Relaxed surfaces of PtNiSi2 (P21/m)

Miller indices refer to the conventional cell with roughly a = 5.4 Å, b = 3.5 Å, c = 5.8 Å, beta = 90.5°. A slab's termination, or an adsorbate's site, needn't be the most stable one. Unless it was free, the lattice is the bulk crystal's, which may come from another functional.

A (011) slab (6 Ni, 6 Pt and 12 Si atoms), relaxed in r2SCAN:
24
Lattice="5.2977 0 0 -0.0327 6.8185 0 0 0 22.2049" pbc="T T F"
Si 3.478 0.723 7.213
Si 4.244 4.144 7.286
Pt 5.271 2.138 8.074
Ni 2.614 5.512 8.136
Pt 5.217 6.131 8.204
Ni 2.682 2.761 8.347
Si 1.756 0.723 9.021
Si 1.012 4.134 9.012
Si 3.525 5.953 10.135
Si 4.171 2.528 10.152
Ni 2.602 3.954 10.947
Pt 0.001 0.565 10.997
Pt 5.264 4.469 11.208
Ni 2.663 1.08 11.258
Si 1.094 2.505 12.053
Si 1.707 5.9 12.07
Si 4.253 0.9 13.193
Si 3.509 4.311 13.184
Ni 2.583 2.273 13.858
Pt 0.015 5.721 14.001
Pt -0.006 2.896 14.131
Ni 2.618 6.34 14.069
Si 1.022 0.89 14.919
Si 1.787 4.311 14.992

A (011) slab with H2O added as an adsorbate (2 H, 12 Ni, 1 O, 12 Pt and 24 Si atoms), relaxed in r2SCAN with the first 24 atoms held:
51
Lattice="5.265 6.8185 0 -5.3304 6.8185 0 0 0 22.2049" pbc="T T F"
Si -1.054 4.144 6.036
Si -1.852 7.541 5.963
Si 3.445 7.541 5.963
Si -1.087 10.962 6.036
Pt -0.026 2.138 6.824
Pt -0.059 8.957 6.824
Ni -2.683 5.512 6.886
Ni 2.614 5.512 6.886
Pt -0.081 6.131 6.954
Pt -0.113 12.95 6.954
Ni -2.648 9.579 7.097
Ni 2.649 9.579 7.097
Si 1.012 4.134 7.762
Si -3.574 7.541 7.771
Si 1.724 7.541 7.771
Si 0.979 10.953 7.762
Si -1.126 2.528 8.902
Si -1.772 5.953 8.885
Si 3.525 5.953 8.885
Si -1.159 9.347 8.902
Pt 0.001 0.565 9.747
Ni -2.696 3.954 9.697
Ni 2.602 3.954 9.697
Pt -0.031 7.383 9.747
Pt -0.04 4.466 9.957
Ni -2.675 7.902 9.996
Ni 2.634 7.893 10.015
Pt -0.07 11.283 9.963
Si 1.093 2.505 10.81
Si -3.597 5.905 10.826
Si 1.717 5.89 10.799
Si 1.079 9.328 10.777
Si -1.818 4.3 11.932
Si -1.121 7.71 11.93
Si 4.212 7.714 11.944
Si -1.843 11.13 11.924
Ni -2.759 9.089 12.627
Ni 2.54 9.09 12.642
Pt -0.006 5.708 12.735
Pt -0.032 12.537 12.742
Ni -2.695 6.334 12.84
Ni 2.607 6.325 12.824
Pt -0.048 9.722 12.847
Pt -0.025 2.889 12.88
Si 0.979 7.699 13.564
Si 1.772 4.304 13.726
Si -4.336 7.701 13.718
Si 1.74 11.128 13.755
H -0.279 6.885 15.414
O 0.323 7.653 15.394
H -0.222 8.448 15.534

A (011) slab with NH3 added as an adsorbate (3 H, 1 N, 12 Ni, 12 Pt and 24 Si atoms), relaxed in r2SCAN with the first 24 atoms held:
52
Lattice="5.265 6.8185 0 -5.3304 6.8185 0 0 0 22.2049" pbc="T T F"
Si -1.054 4.144 6.036
Si -1.852 7.541 5.963
Si 3.445 7.541 5.963
Si -1.087 10.962 6.036
Pt -0.026 2.138 6.824
Pt -0.059 8.957 6.824
Ni -2.683 5.512 6.886
Ni 2.614 5.512 6.886
Pt -0.081 6.131 6.954
Pt -0.113 12.95 6.954
Ni -2.648 9.579 7.097
Ni 2.649 9.579 7.097
Si 1.012 4.134 7.762
Si -3.574 7.541 7.771
Si 1.724 7.541 7.771
Si 0.979 10.953 7.762
Si -1.126 2.528 8.902
Si -1.772 5.953 8.885
Si 3.525 5.953 8.885
Si -1.159 9.347 8.902
Pt 0.001 0.565 9.747
Ni -2.696 3.954 9.697
Ni 2.602 3.954 9.697
Pt -0.031 7.383 9.747
Pt -0.038 4.465 9.96
Ni -2.663 7.893 10.009
Ni 2.622 7.902 9.992
Pt -0.074 11.284 9.955
Si 1.112 2.51 10.774
Si -3.583 5.892 10.797
Si 1.7 5.906 10.826
Si 1.06 9.325 10.81
Si -1.815 4.314 11.928
Si -1.082 7.717 11.945
Si 4.175 7.713 11.932
Si -1.852 11.119 11.935
Ni -2.757 9.09 12.636
Ni 2.539 9.093 12.624
Pt 0.004 5.717 12.74
Pt -0.037 12.53 12.719
Pt -0.017 2.903 12.834
Ni -2.686 6.33 12.813
Ni 2.603 6.332 12.837
Pt -0.053 9.71 12.881
Si -4.318 7.698 13.572
Si 0.966 7.702 13.72
Si 1.734 11.14 13.739
Si 1.771 4.299 13.76
N 0.536 0.865 15.448
H -0.482 0.841 15.515
H 0.875 1.702 15.92
H -4.419 6.851 15.898
